Relaxed surfaces of CuP2Se (C2/m)

Miller indices refer to the conventional cell with roughly a = 10.8 Å, b = 3.5 Å, c = 9.2 Å, beta = 116.6°. A slab's termination, or an adsorbate's site, needn't be the most stable one. Unless it was free, the lattice is the bulk crystal's, which may come from another functional.

A (001) slab (4 Cu, 8 P and 4 Se atoms), relaxed in r2SCAN:
16
Lattice="3.51 0 0 -1.755 5.3902 0 0 0 28.1761" pbc="T T F"
Se 0 4.819 7.065
Cu 1.755 3.467 8.092
P 1.755 1.264 8.396
P 0 1.078 9.846
P 1.755 4.316 10.178
P 0 4.12 11.623
Cu 0 1.924 11.942
Se 1.755 0.572 12.951
Se 1.755 3.156 15.225
Cu 0 1.804 16.234
P 1.755 4.998 16.553
P 0 4.802 17.998
P 0 2.65 18.33
P 1.755 2.464 19.78
Cu 1.755 0.261 20.084
Se 1.755 4.299 21.111
